Relaxed crystal structures

TmBiPo3 (R3m), relaxed in optB86b-vdW:
{"group": "R3m", "cell": {"a": 4.422, "c": 31.666}, "sites": [["Tm", "3a", 0, 0, 0], ["Bi", "3a", 0, 0, 0.2007], ["Po", "3a", 0, 0, 0.3875], ["Po", "3a", 0, 0, 0.6066], ["Po", "3a", 0, 0, 0.8112]]}

Bi2O2(NO3)(OH) (Cm), relaxed in optB86b-vdW:
{"group": "Cm", "cell": {"a": 5.358, "b": 5.377, "c": 8.925, "beta": 93.95}, "sites": [["Bi", "2a", 0.024, 0, 0.143], ["Bi", "2a", 0.4636, 0, 0.8481], ["O", "4b", 0.2642, 0.2481, 0.0087], ["O", "2a", 0.0291, 0, 0.7644], ["H", "2a", 0.9949, 0, 0.6547], ["O", "2a", 0.5359, 0, 0.2772], ["O", "2a", 0.4481, 0, 0.5144], ["O", "2a", 0.8389, 0, 0.4545], ["N", "2a", 0.6082, 0, 0.4208]]}

AgBiP2Se6 (R3), relaxed in optB86b-vdW:
{"group": "R3", "cell": {"a": 6.676, "c": 19.801}, "sites": [["Bi", "3a", 0, 0, 0.994], ["Ag", "3a", "2/3", "1/3", -0.0406], ["P", "3a", "1/3", "2/3", 0.0437], ["P", "3a", "1/3", "2/3", 0.9282], ["Se", "9b", 0.31, 0.9708, 0.8922], ["Se", "9b", 0.384, 0.3753, 0.0739]]}

YBiPoSe2 (R3m), relaxed in optB86b-vdW:
{"group": "R3m", "cell": {"a": 4.214, "c": 29.67}, "sites": [["Y", "3a", 0, 0, 0], ["Bi", "3a", 0, 0, 0.2048], ["Se", "3a", 0, 0, 0.3816], ["Se", "3a", 0, 0, 0.61], ["Po", "3a", 0, 0, 0.8082]]}

YBiPoSe2 (P63mc), relaxed in optB86b-vdW:
{"group": "P6_3mc", "cell": {"a": 4.219, "c": 19.863}, "sites": [["Y", "2a", 0, 0, 0], ["Se", "2b", "1/3", "2/3", 0.0718], ["Se", "2b", "1/3", "2/3", 0.4153], ["Bi", "2b", "1/3", "2/3", 0.8088], ["Po", "2a", 0, 0, 0.7144]]}

LuBiPoSe2 (R3m), relaxed in optB86b-vdW:
{"group": "R3m", "cell": {"a": 4.162, "c": 29.685}, "sites": [["Lu", "3a", 0, 0, 0], ["Bi", "3a", 0, 0, 0.2055], ["Se", "3a", 0, 0, 0.3807], ["Se", "3a", 0, 0, 0.6115], ["Po", "3a", 0, 0, 0.8082]]}

LuBiSeS2 (R3m), relaxed in optB86b-vdW:
{"group": "R3m", "cell": {"a": 3.968, "c": 28.093}, "sites": [["Lu", "3a", 0, 0, 0], ["Bi", "3a", 0, 0, 0.2032], ["S", "3a", 0, 0, 0.3777], ["S", "3a", 0, 0, 0.6082], ["Se", "3a", 0, 0, 0.8117]]}

YBiPo2Se (R3m), relaxed in optB86b-vdW:
{"group": "R3m", "cell": {"a": 4.344, "c": 30.877}, "sites": [["Y", "3a", 0, 0, 0], ["Bi", "3a", 0, 0, 0.1936], ["Se", "3a", 0, 0, 0.3754], ["Po", "3a", 0, 0, 0.6007], ["Po", "3a", 0, 0, 0.8013]]}

LiBiPoI2 (R3m), relaxed in optB86b-vdW:
{"group": "R3m", "cell": {"a": 4.439, "c": 32.134}, "sites": [["Li", "3a", 0, 0, 0.6991], ["Bi", "3a", 0, 0, 0.2114], ["I", "3a", 0, 0, 0.3942], ["I", "3a", 0, 0, 0.6113], ["Po", "3a", 0, 0, 0.8228]]}

LiBiPoI2 (R3m), relaxed in r2SCAN:
{"group": "R3m", "cell": {"a": 4.478, "c": 32.727}, "sites": [["Li", "3a", 0, 0, 0.6991], ["Bi", "3a", 0, 0, 0.2123], ["I", "3a", 0, 0, 0.3924], ["I", "3a", 0, 0, 0.6105], ["Po", "3a", 0, 0, 0.8255]]}

LiBiPoBr2 (R3m), relaxed in optB86b-vdW:
{"group": "R3m", "cell": {"a": 4.283, "c": 30.186}, "sites": [["Li", "3a", 0, 0, 0.6963], ["Bi", "3a", 0, 0, 0.2122], ["Br", "3a", 0, 0, 0.3857], ["Br", "3a", 0, 0, 0.6099], ["Po", "3a", 0, 0, 0.8176]]}

NaBiPoI2 (R3m), relaxed in optB86b-vdW:
{"group": "R3m", "cell": {"a": 4.479, "c": 31.233}, "sites": [["Na", "3a", 0, 0, 0], ["Bi", "3a", 0, 0, 0.1948], ["I", "3a", 0, 0, 0.3874], ["I", "3a", 0, 0, 0.6019], ["Po", "3a", 0, 0, 0.8057]]}

LiBiPoI2 (P63mc), relaxed in optB86b-vdW:
{"group": "P6_3mc", "cell": {"a": 4.441, "c": 21.409}, "sites": [["Bi", "2a", 0, 0, 0], ["Po", "2b", "1/3", "2/3", 0.9172], ["I", "2b", "1/3", "2/3", 0.5999], ["Li", "2b", "1/3", "2/3", 0.7317], ["I", "2b", "1/3", "2/3", 0.2743]]}
